Relaxed structures: In0.4375Al0.5625As0.25P0.75/In0.0625Ga0.9375As0.875P0.125 on GaAs(110)

Each layer is strained to the substrate's lattice, and an alloy is one quasirandom cell.

Bulk In0.4375Al0.5625As0.25P0.75, strained in its (110) plane (9 Al, 4 As, 7 In and 12 P atoms), relaxed in r2SCAN+rVV10:
32
Lattice="7.9917 0 0 0 11.302 0 0 0 8.0825" pbc="T T T"
Al 7.94 5.633 0.946
In 4.057 5.653 0.946
P 2.011 9.803 0.885
In 7.946 11.257 0.945
P 6.104 4.142 0.983
P 1.9 4.338 0.988
P 5.987 9.669 0.995
In 4.05 11.292 0.988
P 4.098 1.515 3.017
As 7.873 6.927 3.025
In 1.959 8.468 3.024
As 7.887 1.393 3.127
In 2 2.92 3.066
Al 5.989 2.919 3.054
As 4.107 7.045 3.138
Al 6.031 8.492 3.058
In 4.09 0.028 5.066
P 5.99 4.251 5.087
P 2.001 4.449 5.079
Al 7.946 5.649 5.115
Al 4.041 5.656 5.123
P 6.098 9.777 5.073
Al 7.904 11.287 5.111
As 1.907 9.918 5.177
P 7.864 1.421 6.966
In 1.957 2.859 7.037
P 4.014 7.135 6.966
Al 6.017 8.417 7.047
P 4.102 1.532 7.08
Al 6.017 2.873 7.051
P 7.971 7.028 7.077
Al 1.977 8.387 7.079

A superlattice of the two layers (18 Al, 36 As, 30 Ga, 16 In and 28 P atoms), relaxed in r2SCAN:
128
Lattice="7.9917 0 0 0 11.302 0 0 0 32.1551" pbc="T T T"
P 1.897 4.2 0.895
In 4.042 0.002 1.025
In 7.957 0.006 0.955
Al 7.959 5.542 0.994
In 4.036 5.559 0.981
P 2.001 9.843 0.951
P 6.101 4.083 1.053
P 6.001 9.719 1.06
As 7.878 6.871 3.049
In 1.954 8.425 3.036
P 4.1 1.498 3.068
In 1.995 2.886 3.06
Al 5.99 2.888 3.122
As 4.105 7 3.148
Al 6.038 8.451 3.07
As 7.884 1.371 3.181
P 5.99 4.23 5.134
P 2.004 4.416 5.08
P 6.102 9.727 5.093
Al 7.904 11.241 5.147
In 4.091 11.281 5.092
Al 4.039 5.631 5.152
Al 7.952 5.616 5.15
As 1.907 9.872 5.197
P 7.863 1.379 7.002
In 1.961 2.818 7.041
P 4.014 7.097 7.004
P 4.105 1.488 7.107
Al 6.016 2.835 7.079
P 7.975 6.993 7.107
Al 1.979 8.353 7.106
Al 6.019 8.376 7.069
Al 7.946 5.591 9.047
P 2.012 9.766 8.995
P 6.105 4.107 9.086
P 1.902 4.294 9.082
In 4.056 5.618 9.071
P 5.989 9.632 9.092
In 7.949 11.222 9.075
In 4.05 11.255 9.105
P 4.1 1.482 11.134
Al 5.99 2.88 11.143
As 7.875 6.881 11.126
In 1.957 8.43 11.131
Al 6.032 8.448 11.144
In 1.998 2.883 11.168
As 7.886 1.356 11.266
As 4.106 7.003 11.276
P 6.097 9.749 13.137
In 4.101 0.01 13.194
P 5.988 4.191 13.167
P 2.003 4.39 13.199
Al 7.947 5.592 13.21
Al 4.043 5.603 13.262
As 1.915 9.907 13.268
Al 7.898 11.265 13.271
Al 6.003 2.853 15.149
P 7.981 7.037 15.115
P 4.015 7.062 15.139
Al 1.993 8.351 15.138
Al 6.009 8.396 15.094
P 7.862 1.366 15.181
In 1.974 2.792 15.158
P 4.112 1.448 15.27
P 6.002 4.367 16.987
Ga 4.044 5.717 17.099
Ga 7.948 5.722 17.094
As 1.999 9.85 17.08
As 5.993 9.853 17.094
Ga 3.997 11.278 17.108
Ga 7.99 11.275 17.099
As 1.994 4.356 17.235
In 5.994 2.895 19.045
As 0.08 1.36 19.114
As 3.913 1.36 19.115
As 4.009 7.096 19.138
As 7.978 7.104 19.125
Ga 1.996 8.515 19.134
Ga 1.996 2.855 19.159
Ga 5.995 8.525 19.153
Ga 0.01 5.702 21.137
Ga 3.984 5.685 21.148
Ga 3.986 0.031 21.157
Ga 0.006 0.069 21.194
As 1.988 4.252 21.165
As 6.002 4.321 21.21
As 1.988 9.92 21.158
As 6.001 9.949 21.151
As 4.003 1.47 23.141
P 7.983 1.463 23.138
As 0.004 7.106 23.134
As 3.991 7.109 23.124
Ga 1.996 8.502 23.139
Ga 5.994 8.515 23.138
Ga 1.949 2.825 23.155
Ga 6.041 2.87 23.177
P 6.001 4.341 25.041
Ga 3.982 0.015 25.105
Ga 0.01 0.051 25.059
As 1.992 4.269 25.135
Ga 4.029 5.666 25.091
Ga 7.96 5.676 25.119
As 1.988 9.915 25.114
As 6.001 9.935 25.137
As 0.076 1.382 27.102
As 3.914 1.373 27.121
Ga 1.995 2.859 27.134
In 5.99 2.91 27.124
As 4.005 7.095 27.097
As 7.98 7.096 27.129
Ga 1.99 8.51 27.128
Ga 5.998 8.53 27.158
Ga 3.977 0.009 29.138
Ga 0.01 0.053 29.147
As 1.986 4.285 29.128
Ga 3.977 5.718 29.122
Ga 0.015 5.736 29.163
As 1.978 9.897 29.167
As 6.005 9.934 29.186
As 6 4.371 29.27
P 7.986 1.485 31.035
As 3.997 1.512 31.062
Ga 1.937 2.853 31.117
As 3.988 7.148 31.078
Ga 6.051 2.847 31.182
As 0.001 7.07 31.209
Ga 1.982 8.51 31.184
Ga 6.005 8.499 31.189
